Relaxed point defects in Sc3Ga5O12 (P-1)

Each is one defect in a periodic cell, named by the atoms that it adds and removes. Nearby atoms may have rearranged, and its site needn't be the most stable one. Unless it was free, the lattice is the bulk crystal's, which may come from another functional.

O in place of one Sc atom (Ga30O73Sc17, charge -5), loosely relaxed in r2SCAN:
120
Lattice="-5.6465 1.9553 8.1173 -6.8681 5.2445 -8.0703 -10.9139 -7.2754 -0.0021" pbc="T T T"
O -11.495 1.017 -7.089
Ga -13.006 -0.065 -6.443
Ga -10.993 2.689 -6.412
O -14.756 -1.135 -6.003
Ga -18.14 -2.122 -5.835
Sc -15.944 0.637 -5.682
O -9.307 2.422 -5.674
O -15.02 -3.771 -5.128
O -11.986 3.449 -5.12
O -17.625 -0.52 -5.025
O -10.028 -0.352 -4.799
O -12.909 -0.258 -4.568
Sc -5.75 2.37 -4.542
Ga -14.355 -2.021 -4.438
O -7.118 3.98 -4.376
O -15.507 1.24 -3.782
O -7.565 1.332 -3.81
Ga -18.779 0.162 -3.748
Sc -8.995 2.979 -3.73
O -9.867 4.815 -3.579
Ga -11.506 0.197 -3.488
O -13.036 -2.669 -3.353
O -15.625 -1.463 -3.201
O -10.595 1.823 -3.035
O -5.362 2.859 -2.558
Sc -17.2 -2.589 -2.48
Sc -9.532 -2.642 -2.365
Ga -7.464 0.094 -2.438
Ga -14.842 0.179 -2.421
O -18.683 -1.025 -2.312
O -10.983 -1.07 -2.152
O -12.981 0.851 -2.104
O -8.19 3.635 -1.806
Ga -14.711 -4.761 -1.699
O -11.3 -3.687 -1.706
O -21.389 -0.313 -1.68
Ga -11.696 2.386 -1.66
Ga -9.486 5.254 -1.722
O -5.857 -0.25 -1.629
Ga -12.614 -2.151 -1.546
O -13.177 3.327 -1.317
O -16.267 0.734 -1.152
O -14.112 -0.992 -1.07
O -8.616 0.761 -1.138
O -10.828 4.129 -0.988
O -13.963 -3.365 -0.825
O -16.794 -2.114 -0.531
O -9.041 -2.105 -0.463
Sc -17.858 -0.359 -0.404
Sc -2.426 -0.25 -0.373
Ga -8.2 2.429 -0.405
Ga -11.238 -4.908 -0.325
O -19.231 1.314 -0.265
Ga -15.993 2.356 -0.32
O -13.913 5.358 -0.316
Sc -10.119 -0.394 -0.247
O -3.76 1.397 -0.199
O -11.334 1.351 -0.096
O -19.706 -1.446 0.136
Ga -12.29 4.602 0.118
Ga -15.091 -2.214 0.209
O -4.24 -1.398 0.16
Sc -13.262 0.382 0.185
O -11.924 -1.446 0.266
Sc -21.121 0.23 0.285
Sc -5.522 0.323 0.316
O -9.622 -5.219 0.411
Ga -7.436 -2.455 0.375
O -6.568 2.087 0.383
O -14.467 1.97 0.605
O -12.334 -4.284 1.039
O -9.251 3.01 1.018
O -11.75 6.333 1.016
O -7.085 -0.769 1.089
O -14.772 -0.734 1.346
O -17.582 0.193 1.513
O -7.359 -3.803 1.565
O -2.021 0.338 1.554
Ga -8.769 4.715 1.62
Ga -13.933 -5.259 1.663
O -15.142 -3.584 1.675
Ga -11.809 -2.621 1.686
O -9.774 0.251 1.666
Ga -10.811 1.941 1.69
O -12.099 3.549 1.692
O -4.729 1.04 2.237
Sc -6.077 2.732 2.246
O -12.521 0.956 2.25
O -18.048 -2.821 2.445
O -10.151 -2.827 2.399
Ga -8.149 -0.106 2.46
Ga -16.031 -0.007 2.482
Sc -14.026 2.554 2.46
O -12.866 -1.9 3.015
O -7.616 1.573 3.099
O -13.523 -4.757 3.496
O -10.437 2.484 3.507
Sc -14.51 -2.959 3.646
Ga -4.629 -0.211 3.65
Ga -12.402 -0.221 3.664
O -15.91 -1.314 3.845
O -8.126 -1.159 3.924
O -16.296 -4.017 4.252
Sc -17.674 -2.387 4.421
Sc -9.754 -2.331 4.369
Ga -8.859 2.132 4.355
O -10.861 -0.507 4.575
O -13.627 0.438 4.913
O -5.791 0.429 4.964
O -11.435 -3.443 5.073
O -8.333 3.728 5.132
O -14.128 -2.448 5.612
Ga -5.252 2.044 5.662
Sc -7.397 -0.657 5.772
O -8.824 1.017 5.834
Ga -12.492 -2.725 6.407
O -9.25 -1.625 6.398
Ga -10.496 0.005 6.389
O -17.338 -4.533 6.933
O -11.984 -1.052 7.079

O in place of one Sc atom (Ga30O73Sc17, charge -2, atomic moments summing to 0.9 μB), loosely relaxed in r2SCAN:
120
Lattice="-5.6465 1.9553 8.1173 -6.8681 5.2445 -8.0703 -10.9139 -7.2754 -0.0021" pbc="T T T"
O -6.105 4.534 -6.953
Ga -10.97 2.617 -6.43
Ga -12.977 -0.076 -6.343
O -13.975 1.608 -6.319
O -14.509 -1.151 -5.886
Ga -18.153 -2.078 -5.638
O -9.308 2.401 -5.643
O -11.962 3.367 -5.066
O -17.656 -0.532 -4.891
O -9.763 -0.477 -4.928
O -12.524 0.394 -4.496
Ga -14.601 -2.201 -4.427
Sc -13.573 2.143 -4.363
Sc -5.74 2.245 -4.339
O -7.104 3.906 -4.269
O -7.572 1.249 -3.796
Ga -18.8 0.1 -3.663
Sc -8.931 2.976 -3.702
Ga -10.951 0.151 -3.637
O -15.275 1.354 -3.567
O -13.029 -2.519 -3.517
O -9.908 4.76 -3.469
O -15.764 -1.634 -3.093
O -2.699 1.824 -2.955
O -10.441 1.795 -2.919
Ga -15.259 -0.006 -2.386
Ga -7.443 0.003 -2.422
O -13.114 2.786 -2.393
O -5.385 2.778 -2.394
Sc -17.34 -2.72 -2.311
Sc -9.505 -2.746 -2.306
O -18.734 -1.053 -2.189
O -10.881 -1.043 -2.218
O -11.409 -3.65 -1.753
Ga -12.637 -2 -1.711
O -16.081 3.543 -1.714
O -8.275 3.591 -1.713
Ga -14.658 -4.733 -1.603
O -13.621 -0.337 -1.594
O -5.809 -0.309 -1.636
Ga -11.501 2.544 -1.591
Ga -9.537 5.322 -1.631
O -21.444 -0.297 -1.531
O -8.575 0.682 -1.107
O -14.139 -3.064 -0.959
O -16.391 0.629 -1.042
O -10.997 4.209 -0.919
Ga -11.283 -4.917 -0.375
O -16.907 -2.176 -0.389
O -9.041 -2.133 -0.424
O -13.777 5.07 -0.369
Sc -10.117 -0.429 -0.257
Sc -2.349 -0.412 -0.282
Ga -15.974 2.29 -0.339
Ga -8.185 2.339 -0.347
Sc -17.987 -0.421 -0.234
O -19.218 1.332 -0.184
O -11.425 1.344 -0.164
O -3.666 1.345 -0.177
O -9.602 -5.057 0.212
O -19.812 -1.452 0.223
O -11.995 -1.477 0.16
O -4.194 -1.451 0.188
Sc -13.268 0.308 0.298
Sc -5.497 0.298 0.293
Ga -7.434 -2.491 0.4
Ga -15.275 -2.447 0.38
O -14.326 2.029 0.444
O -6.557 2.044 0.45
Ga -12.129 4.845 0.412
Sc -21.123 0.472 0.452
O -12.506 -4.341 0.916
O -17.06 2.897 1.028
O -9.306 2.987 0.996
O -7.046 -0.786 1.108
O -14.799 -0.821 1.151
Ga -12.023 -2.687 1.551
O -17.552 0.198 1.648
O -2.035 0.194 1.637
O -9.723 0.321 1.599
Ga -13.932 -5.407 1.728
Ga -10.786 1.922 1.727
Ga -8.798 4.659 1.652
O -15.174 -3.7 1.751
O -12.033 3.56 1.77
O -10.309 -3.415 2.312
O -10.186 -1.985 2.265
O -12.487 0.909 2.263
O -4.731 0.948 2.261
Sc -6.117 2.641 2.348
Ga -15.953 -0.129 2.445
Ga -8.146 -0.109 2.442
Sc -13.902 2.621 2.355
O -18.073 -2.881 2.452
O -12.919 -1.952 2.97
O -20.753 -1.938 3.026
O -7.64 1.519 3.18
O -13.545 -4.85 3.543
O -10.412 2.405 3.57
Sc -14.51 -3.076 3.738
Ga -12.387 -0.294 3.687
Ga -4.619 -0.233 3.705
O -15.854 -1.368 3.83
O -7.997 -1.328 3.824
O -16.338 -4.03 4.32
Sc -9.783 -2.429 4.358
Sc -17.703 -2.333 4.394
Ga -8.839 2.121 4.464
O -10.82 -0.581 4.574
O -13.596 0.331 4.966
O -5.798 0.406 4.99
O -11.416 -3.479 5.093
O -14.084 -2.509 5.636
Ga -5.271 2.022 5.73
Sc -7.325 -0.767 5.781
O -8.754 0.926 5.88
Ga -10.467 -0.057 6.393
Ga -12.454 -2.756 6.453
O -17.391 -4.606 6.991
O -11.96 -1.087 7.111

O in place of one Sc atom (Ga30O73Sc17, charge -4, atomic moments summing to 0.9 μB), loosely relaxed in r2SCAN:
120
Lattice="-5.6465 1.9553 8.1173 -6.8681 5.2445 -8.0703 -10.9139 -7.2754 -0.0021" pbc="T T T"
O -11.473 1.004 -7.09
O -6.091 4.492 -7.021
Ga -12.986 -0.025 -6.352
Ga -10.989 2.67 -6.408
O -14.72 -1.106 -5.922
Ga -18.14 -2.083 -5.723
Sc -15.959 0.683 -5.693
O -9.293 2.442 -5.665
O -11.976 3.452 -5.139
O -17.627 -0.479 -4.99
O -9.91 -0.384 -4.872
O -12.793 0.029 -4.506
Ga -14.517 -2.149 -4.422
Sc -5.744 2.302 -4.428
O -7.104 3.964 -4.32
O -15.604 1.223 -3.78
O -7.559 1.314 -3.793
Ga -18.772 0.18 -3.697
Sc -8.966 2.982 -3.725
Ga -11.253 0.198 -3.628
O -9.894 4.789 -3.523
O -13.05 -2.61 -3.437
O -15.721 -1.516 -3.175
O -10.516 1.8 -2.973
O -5.356 2.827 -2.482
Sc -9.529 -2.661 -2.355
Sc -17.249 -2.639 -2.386
Ga -7.451 0.069 -2.417
Ga -15.025 0.152 -2.406
O -18.696 -1.023 -2.267
O -11.009 -1.027 -2.194
O -13.178 2.99 -2.178
O -13.305 0.911 -1.89
O -8.235 3.635 -1.757
Ga -14.679 -4.824 -1.662
O -11.323 -3.686 -1.729
Ga -9.501 5.288 -1.698
Ga -12.634 -2.144 -1.605
O -21.42 -0.309 -1.628
O -5.827 -0.25 -1.627
Ga -11.562 2.507 -1.619
O -14.117 -1.014 -1.128
O -16.324 0.729 -1.086
O -8.603 0.749 -1.127
O -10.944 4.195 -0.945
O -13.955 -3.386 -0.84
O -16.807 -2.118 -0.473
O -9.057 -2.08 -0.471
Ga -8.167 2.395 -0.38
O -13.794 5.14 -0.422
Ga -11.266 -4.919 -0.341
Sc -17.883 -0.367 -0.33
Sc -10.154 -0.379 -0.284
Sc -2.349 -0.395 -0.325
Ga -15.983 2.384 -0.34
O -19.235 1.321 -0.23
O -3.667 1.313 -0.192
O -11.381 1.396 -0.123
Ga -15.077 -2.248 0.202
O -19.75 -1.448 0.165
O -11.943 -1.437 0.224
O -4.185 -1.429 0.156
Sc -13.318 0.39 0.19
Sc -21.075 0.315 0.304
Sc -5.473 0.302 0.321
Ga -12.168 4.799 0.322
O -9.64 -5.198 0.404
Ga -7.449 -2.435 0.373
O -6.526 2.074 0.382
O -14.393 2.099 0.524
O -12.34 -4.304 1.042
O -9.272 3.005 0.991
O -7.066 -0.753 1.065
O -14.793 -0.717 1.289
O -7.38 -3.791 1.55
Ga -11.838 -2.612 1.65
O -17.62 0.201 1.591
O -9.791 0.271 1.612
O -2 0.274 1.584
Ga -8.767 4.685 1.628
Ga -13.906 -5.297 1.671
O -15.12 -3.588 1.675
Ga -10.804 1.934 1.697
O -12.059 3.59 1.742
O -12.523 0.975 2.242
O -4.699 1.037 2.235
Sc -6.052 2.725 2.25
O -18.045 -2.829 2.433
O -10.187 -2.808 2.375
Ga -8.162 -0.073 2.394
Sc -13.964 2.603 2.404
Ga -16.026 -0.045 2.465
O -20.718 -1.877 2.981
O -12.894 -1.888 2.985
O -7.619 1.588 3.065
O -13.514 -4.782 3.514
O -10.415 2.452 3.52
Sc -14.491 -2.985 3.667
Ga -12.428 -0.218 3.656
Ga -4.632 -0.22 3.652
O -15.893 -1.317 3.839
O -8.208 -1.123 3.845
O -16.3 -3.999 4.259
Sc -9.794 -2.303 4.339
Sc -17.682 -2.361 4.396
Ga -8.825 2.118 4.366
O -10.889 -0.493 4.569
O -13.634 0.424 4.932
O -5.799 0.463 4.927
O -11.456 -3.417 5.095
O -8.329 3.746 5.104
O -14.128 -2.454 5.635
Sc -7.376 -0.708 5.647
Ga -5.263 2.052 5.661
O -8.788 1.011 5.85
Ga -12.488 -2.705 6.445
O -9.245 -1.624 6.362
Ga -10.481 0.004 6.375
O -17.35 -4.575 6.957
O -11.976 -1.034 7.094

O in place of one Ga atom (Ga29O73Sc18, charge +1, atomic moments summing to 1.7 μB), loosely relaxed in r2SCAN:
120
Lattice="-5.6465 1.9553 8.1173 -6.8681 5.2445 -8.0703 -10.9139 -7.2754 -0.0021" pbc="T T T"
O -11.477 1.023 -7.073
O -6.096 4.489 -6.942
Ga -12.959 -0.037 -6.375
Ga -10.973 2.687 -6.428
O -14.675 -1.016 -5.818
Sc -16.073 0.677 -5.702
Ga -18.143 -2.099 -5.645
O -9.315 2.449 -5.649
O -15.067 -3.834 -5.091
O -12.023 3.388 -5.086
O -9.813 -0.459 -4.949
O -17.543 -0.543 -4.836
Ga -14.39 -2.21 -4.484
O -12.589 0.418 -4.524
Sc -5.741 2.277 -4.363
Sc -13.599 2.193 -4.309
O -7.089 3.962 -4.237
O -15.42 1.357 -3.888
O -7.575 1.289 -3.807
Ga -11 0.161 -3.662
Sc -8.944 2.972 -3.705
Ga -18.757 0.124 -3.602
O -12.898 -2.535 -3.528
O -9.917 4.752 -3.494
O -2.68 1.843 -2.97
O -15.466 -1.622 -2.945
O -10.485 1.806 -2.946
Ga -7.44 0.061 -2.414
O -13.191 2.769 -2.379
O -5.35 2.849 -2.426
Sc -17.388 -2.745 -2.255
Sc -9.478 -2.705 -2.331
O -15.045 -0.426 -2.315
O -18.737 -1.069 -2.183
O -10.943 -1.029 -2.221
O -13.769 -0.475 -1.75
O -11.326 -3.704 -1.735
Ga -12.537 -2.158 -1.679
O -8.268 3.598 -1.704
Ga -9.553 5.275 -1.669
Ga -14.643 -4.734 -1.616
O -21.431 -0.319 -1.574
O -5.811 -0.245 -1.627
Ga -11.541 2.556 -1.619
O -16.748 0.902 -1.154
O -8.599 0.71 -1.107
O -14.097 -3.073 -0.956
O -6.315 -2.994 -0.964
O -11.016 4.204 -0.938
O -16.871 -2.123 -0.407
O -9.093 -2.122 -0.417
Ga -16.031 2.416 -0.351
O -13.794 5.088 -0.374
Ga -11.268 -4.933 -0.338
Sc -10.148 -0.387 -0.292
Sc -2.342 -0.379 -0.285
Ga -8.178 2.341 -0.333
Sc -18.026 -0.444 -0.211
O -11.487 1.346 -0.194
O -3.631 1.385 -0.169
O -19.301 1.34 -0.099
O -12.062 -1.43 0.141
O -19.825 -1.478 0.237
O -4.187 -1.393 0.191
Sc -5.472 0.344 0.302
O -9.646 -5.182 0.441
Ga -15.246 -2.446 0.382
Ga -7.453 -2.384 0.381
Sc -21.122 0.295 0.353
Sc -13.3 0.353 0.353
O -14.417 2.019 0.426
O -6.529 2.094 0.426
Ga -12.16 4.813 0.398
O -12.413 -4.279 0.97
O -9.324 2.963 0.994
O -14.889 -0.748 1.064
O -7.054 -0.727 1.11
Ga -11.915 -2.607 1.616
O -9.835 0.234 1.63
O -1.976 0.267 1.631
Ga -13.884 -5.343 1.723
O -7.334 -3.648 1.729
O -17.637 0.202 1.685
Ga -10.809 1.914 1.729
Ga -8.789 4.611 1.672
O -15.132 -3.679 1.758
O -12.058 3.558 1.767
O -12.552 0.942 2.232
O -4.686 0.98 2.26
Sc -6.092 2.635 2.337
O -18.049 -2.88 2.444
O -10.301 -2.827 2.434
Ga -15.995 -0.124 2.446
Ga -8.195 -0.076 2.424
Sc -13.946 2.654 2.351
O -12.962 -1.865 2.952
O -7.663 1.546 3.14
O -13.436 -4.8 3.546
O -10.424 2.441 3.553
Sc -14.469 -3.053 3.744
Ga -12.437 -0.235 3.687
Ga -4.631 -0.222 3.684
O -15.825 -1.364 3.818
O -8.045 -1.284 3.82
O -16.293 -4.041 4.301
Sc -17.639 -2.398 4.387
Sc -9.835 -2.295 4.374
Ga -8.845 2.15 4.441
O -10.87 -0.505 4.57
O -13.618 0.401 4.974
O -5.805 0.411 4.973
O -11.352 -3.502 5.284
O -14.074 -2.49 5.671
Ga -5.275 2.017 5.706
Sc -7.349 -0.708 5.775
O -8.755 0.981 5.876
O -9.226 -1.595 6.358
Ga -10.481 0.023 6.392
Ga -12.486 -2.716 6.553
O -17.342 -4.602 7.001

O in place of one Ga atom (Ga29O73Sc18, charge +3), loosely relaxed in r2SCAN:
120
Lattice="-5.6465 1.9553 8.1173 -6.8681 5.2445 -8.0703 -10.9139 -7.2754 -0.0021" pbc="T T T"
O -6.072 4.505 -6.959
Ga -10.79 2.615 -6.538
Ga -12.966 -0.072 -6.368
O -14.198 1.59 -6.297
O -14.692 -1.021 -5.848
Ga -18.122 -2.108 -5.654
Sc -16.095 0.645 -5.746
O -9.219 2.394 -5.676
O -15.103 -3.845 -5.081
O -11.828 3.428 -5.054
O -9.793 -0.445 -4.959
O -17.623 -0.489 -4.912
O -12.542 0.489 -4.558
O -11.413 4.658 -4.462
Ga -14.592 -2.187 -4.405
Sc -5.712 2.262 -4.356
Sc -13.633 2.166 -4.281
O -7.13 3.933 -4.256
O -10.176 4.629 -3.992
O -15.391 1.235 -3.757
O -7.536 1.239 -3.809
Ga -10.982 0.15 -3.665
Sc -8.848 2.815 -3.721
Ga -18.828 0.13 -3.641
O -13.006 -2.456 -3.534
O -15.793 -1.61 -3.106
O -10.504 1.843 -2.995
O -2.68 1.862 -2.902
Ga -15.256 -0.004 -2.369
Ga -7.444 0.009 -2.402
O -13.154 2.818 -2.419
O -5.401 2.785 -2.385
Sc -17.33 -2.718 -2.313
Sc -9.509 -2.701 -2.318
O -18.824 -1.093 -2.226
O -10.89 -1 -2.218
O -8.39 3.63 -1.764
O -11.388 -3.618 -1.737
Ga -12.619 -1.96 -1.701
O -16.119 3.544 -1.681
Ga -14.662 -4.662 -1.581
O -21.552 -0.444 -1.637
O -13.602 -0.274 -1.622
O -5.817 -0.281 -1.618
Ga -11.539 2.514 -1.606
Ga -9.502 5.271 -1.479
O -8.604 0.737 -1.151
O -16.418 0.647 -1.08
O -14.123 -3.001 -0.963
O -11.054 4.23 -1.043
Ga -11.286 -4.865 -0.373
O -16.931 -2.181 -0.385
O -9.048 -2.104 -0.409
Ga -8.211 2.362 -0.356
O -13.739 5.134 -0.432
Sc -10.119 -0.396 -0.266
Sc -2.318 -0.344 -0.285
Ga -15.991 2.274 -0.319
Sc -17.963 -0.418 -0.235
O -11.407 1.363 -0.162
O -3.637 1.398 -0.164
O -19.269 1.324 -0.148
O -11.958 -1.426 0.201
O -4.17 -1.408 0.204
O -19.818 -1.436 0.271
Sc -21.129 0.331 0.309
Sc -13.261 0.3 0.303
Sc -5.479 0.34 0.299
O -9.651 -5.15 0.412
Ga -15.263 -2.396 0.369
Ga -7.436 -2.438 0.382
O -14.328 2.046 0.423
Ga -12.132 4.82 0.394
O -6.641 2.022 0.533
O -12.414 -4.286 0.985
O -17.106 2.942 1.02
O -9.338 3.026 0.956
O -14.841 -0.765 1.126
O -6.943 -0.83 1.197
Ga -11.887 -2.62 1.628
O -9.638 0.331 1.64
Ga -13.862 -5.362 1.738
O -15.145 -3.659 1.743
O -17.617 0.206 1.662
O -1.984 0.225 1.651
Ga -10.767 1.926 1.712
Ga -8.807 4.639 1.703
O -12.008 3.571 1.763
O -4.684 1.001 2.169
O -12.446 0.938 2.253
Sc -13.862 2.564 2.327
Sc -5.995 2.722 2.32
O -10.245 -2.834 2.432
Ga -15.98 -0.11 2.445
O -18.103 -2.939 2.492
Ga -8.117 -0.195 2.461
O -12.921 -1.885 2.976
O -13.531 -4.828 3.548
O -10.3 2.455 3.522
O -7.348 1.348 3.608
Sc -14.462 -3.01 3.747
Ga -12.416 -0.246 3.689
O -15.855 -1.341 3.828
O -8.065 -1.372 3.853
O -16.311 -3.964 4.279
Sc -17.693 -2.288 4.403
Sc -9.936 -2.328 4.383
O -10.842 -0.518 4.583
O -6.454 0.764 4.647
Ga -8.907 2.177 4.624
O -13.61 0.364 4.969
O -11.448 -3.484 5.155
Ga -5.336 2.092 5.635
O -14.135 -2.516 5.7
Sc -7.473 -0.793 5.842
O -8.821 0.93 5.95
Ga -10.519 -0.024 6.424
Ga -12.495 -2.739 6.488
O -17.339 -4.564 7
O -11.96 -1.086 7.153

O in place of one Ga atom (Ga29O73Sc18, charge -1), loosely relaxed in r2SCAN:
120
Lattice="-5.6465 1.9553 8.1173 -6.8681 5.2445 -8.0703 -10.9139 -7.2754 -0.0021" pbc="T T T"
O -6.081 4.51 -6.973
Ga -12.946 -0.078 -6.411
Ga -10.981 2.633 -6.436
O -14.647 -1.04 -5.888
Ga -18.138 -2.109 -5.657
Sc -16.062 0.659 -5.739
O -9.344 2.412 -5.625
O -12.037 3.371 -5.115
O -17.661 -0.454 -5.012
O -9.811 -0.463 -4.928
O -12.562 0.436 -4.58
Ga -14.625 -2.182 -4.405
Sc -5.718 2.283 -4.355
Sc -13.633 2.17 -4.327
O -7.15 3.901 -4.305
O -15.443 1.391 -4.002
O -7.575 1.278 -3.773
Ga -18.76 0.136 -3.651
Ga -11.014 0.172 -3.66
Sc -8.946 2.973 -3.684
O -13.025 -2.476 -3.519
O -9.936 4.747 -3.508
O -15.919 -1.803 -3.265
O -10.497 1.799 -2.923
O -2.688 1.836 -2.949
Ga -7.436 0.049 -2.393
O -5.419 2.698 -2.382
O -13.174 2.778 -2.402
Sc -17.277 -2.718 -2.343
Sc -9.538 -2.706 -2.319
O -18.727 -1.057 -2.228
O -10.997 -1.009 -2.214
O -15.051 0.304 -1.929
O -11.404 -3.648 -1.732
Ga -12.686 -2.034 -1.689
O -16.069 3.561 -1.715
O -8.317 3.601 -1.721
Ga -9.53 5.262 -1.684
Ga -14.683 -4.736 -1.614
O -21.429 -0.333 -1.594
O -5.813 -0.289 -1.608
Ga -11.554 2.538 -1.589
O -13.818 -0.276 -1.403
O -8.593 0.707 -1.091
O -14.158 -3.066 -0.965
O -16.103 0.559 -0.89
O -11.02 4.202 -0.937
Ga -11.282 -4.911 -0.364
O -16.915 -2.191 -0.361
O -9.093 -2.11 -0.429
Ga -8.169 2.365 -0.357
O -13.785 5.084 -0.377
Sc -17.946 -0.47 -0.305
Sc -10.16 -0.383 -0.284
Sc -2.336 -0.387 -0.282
Ga -15.869 2.368 -0.331
O -19.208 1.315 -0.192
O -3.636 1.368 -0.169
O -11.452 1.363 -0.14
O -19.774 -1.462 0.199
O -12.048 -1.424 0.167
O -4.18 -1.429 0.189
Ga -7.451 -2.399 0.349
Sc -21.08 0.306 0.324
Sc -5.472 0.337 0.304
O -9.627 -5.17 0.359
Ga -15.266 -2.419 0.384
O -6.546 2.066 0.446
Ga -12.148 4.814 0.408
Sc -13.269 0.339 0.474
O -14.269 2.099 0.501
O -12.442 -4.276 0.948
O -17.079 2.919 0.978
O -9.296 2.971 0.997
O -7.049 -0.748 1.1
O -14.811 -0.822 1.223
Ga -11.923 -2.617 1.617
O -17.586 0.201 1.599
O -9.812 0.236 1.633
O -1.995 0.242 1.625
Ga -8.765 4.638 1.644
Ga -13.89 -5.354 1.726
O -7.3 -3.673 1.672
Ga -10.778 1.925 1.745
O -15.146 -3.684 1.756
O -12.036 3.569 1.785
O -12.5 0.961 2.333
O -4.701 0.97 2.26
Sc -6.097 2.654 2.344
O -18.039 -2.865 2.448
O -10.276 -2.81 2.353
Ga -8.177 -0.077 2.417
Sc -13.906 2.659 2.419
Ga -16.003 -0.12 2.458
O -20.711 -1.933 2.984
O -12.926 -1.886 3.001
O -7.656 1.547 3.149
O -13.49 -4.804 3.546
O -10.408 2.431 3.568
Sc -14.497 -3.039 3.734
Ga -12.423 -0.249 3.745
Ga -4.646 -0.246 3.673
O -15.878 -1.347 3.849
O -8.03 -1.264 3.818
O -16.327 -4.011 4.314
Sc -9.843 -2.332 4.319
Sc -17.715 -2.322 4.391
Ga -8.837 2.142 4.455
O -10.836 -0.506 4.588
O -13.633 0.384 5.007
O -5.808 0.415 4.964
O -11.371 -3.488 5.181
O -14.103 -2.479 5.668
Ga -5.274 2.025 5.697
Sc -7.343 -0.723 5.761
O -8.75 0.957 5.883
Ga -10.462 -0.016 6.41
Ga -12.464 -2.726 6.467
O -17.347 -4.6 6.997
O -11.96 -1.059 7.124

O in place of one Ga atom (Ga29O73Sc18, charge -3), loosely relaxed in r2SCAN:
120
Lattice="-5.6465 1.9553 8.1173 -6.8681 5.2445 -8.0703 -10.9139 -7.2754 -0.0021" pbc="T T T"
O -6.118 4.507 -6.949
Ga -12.943 -0.084 -6.395
Ga -10.981 2.629 -6.425
O -14.19 1.574 -6.344
O -14.671 -1.045 -5.841
Sc -16.055 0.637 -5.666
Ga -18.168 -2.105 -5.639
O -9.334 2.421 -5.629
O -12.044 3.368 -5.1
O -17.685 -0.463 -4.974
O -9.82 -0.46 -4.93
O -12.538 0.442 -4.59
Ga -14.601 -2.177 -4.359
Sc -5.739 2.293 -4.352
Sc -13.63 2.131 -4.269
O -7.165 3.908 -4.287
O -15.432 1.362 -3.917
O -7.58 1.27 -3.779
Sc -8.952 2.953 -3.689
Ga -18.793 0.137 -3.625
Ga -11.029 0.134 -3.627
O -12.984 -2.518 -3.53
O -9.954 4.732 -3.498
O -15.903 -1.794 -3.23
O -10.501 1.783 -2.925
O -2.683 1.849 -2.949
Ga -7.442 0.039 -2.405
O -5.414 2.718 -2.38
O -13.16 2.816 -2.382
Sc -17.283 -2.679 -2.321
Sc -9.461 -2.723 -2.315
O -18.772 -1.065 -2.218
O -10.77 -1.074 -2.244
O -13.023 -0.187 -1.834
O -11.358 -3.67 -1.731
Ga -12.565 -2.046 -1.701
O -8.328 3.589 -1.718
Ga -9.537 5.266 -1.668
Ga -14.669 -4.686 -1.622
O -21.455 -0.33 -1.574
O -5.819 -0.296 -1.61
Ga -11.54 2.533 -1.59
O -14.441 0.004 -1.432
O -8.579 0.693 -1.084
O -14.111 -3.019 -0.98
O -16.708 0.822 -0.985
O -11.033 4.208 -0.937
O -9.063 -2.134 -0.402
Ga -15.97 2.301 -0.369
Ga -8.187 2.358 -0.352
O -13.785 5.123 -0.384
Ga -11.273 -4.909 -0.343
O -16.935 -2.213 -0.345
Sc -17.934 -0.4 -0.27
Sc -10.157 -0.411 -0.274
Sc -2.35 -0.371 -0.292
O -3.645 1.397 -0.181
O -19.325 1.341 -0.123
O -11.405 1.386 -0.136
O -19.851 -1.476 0.214
O -11.991 -1.46 0.194
O -4.185 -1.41 0.199
Sc -13.343 0.351 0.176
Ga -15.256 -2.357 0.343
Sc -5.479 0.336 0.297
O -9.653 -5.179 0.426
Ga -7.432 -2.421 0.387
Sc -21.101 0.295 0.363
O -6.558 2.056 0.443
Ga -12.162 4.815 0.41
O -14.339 2.15 0.468
O -12.44 -4.276 0.96
O -17.121 2.953 1
O -9.3 2.964 1.013
O -7.038 -0.753 1.115
O -14.825 -0.778 1.2
Ga -11.897 -2.62 1.64
O -9.798 0.228 1.642
O -2.012 0.252 1.619
Ga -13.906 -5.337 1.713
O -15.147 -3.663 1.729
O -17.662 0.153 1.72
Ga -10.809 1.908 1.73
Ga -8.787 4.644 1.652
O -12.049 3.582 1.786
O -12.514 0.963 2.265
O -4.713 0.969 2.253
Sc -6.092 2.666 2.323
O -10.266 -2.833 2.41
Ga -8.176 -0.09 2.436
Sc -13.925 2.611 2.365
O -18.062 -2.885 2.456
Ga -16.006 -0.116 2.454
O -20.719 -1.928 3.009
O -12.942 -1.884 2.982
O -7.653 1.547 3.149
O -13.521 -4.833 3.54
O -10.42 2.438 3.56
Sc -14.478 -3.04 3.729
Ga -12.397 -0.237 3.671
Ga -4.658 -0.246 3.675
O -15.847 -1.363 3.845
O -8.028 -1.283 3.83
O -16.32 -4.025 4.298
Sc -9.842 -2.368 4.393
Sc -17.683 -2.33 4.382
Ga -8.843 2.162 4.441
O -10.828 -0.502 4.561
O -13.582 0.364 4.98
O -5.822 0.424 4.96
O -11.5 -3.421 5.081
O -14.113 -2.534 5.684
Ga -5.281 2.028 5.696
Sc -7.361 -0.72 5.774
O -8.756 0.989 5.877
O -9.211 -1.619 6.367
Ga -10.469 -0.02 6.395
Ga -12.466 -2.756 6.5
O -17.352 -4.585 6.995
O -11.97 -1.066 7.127
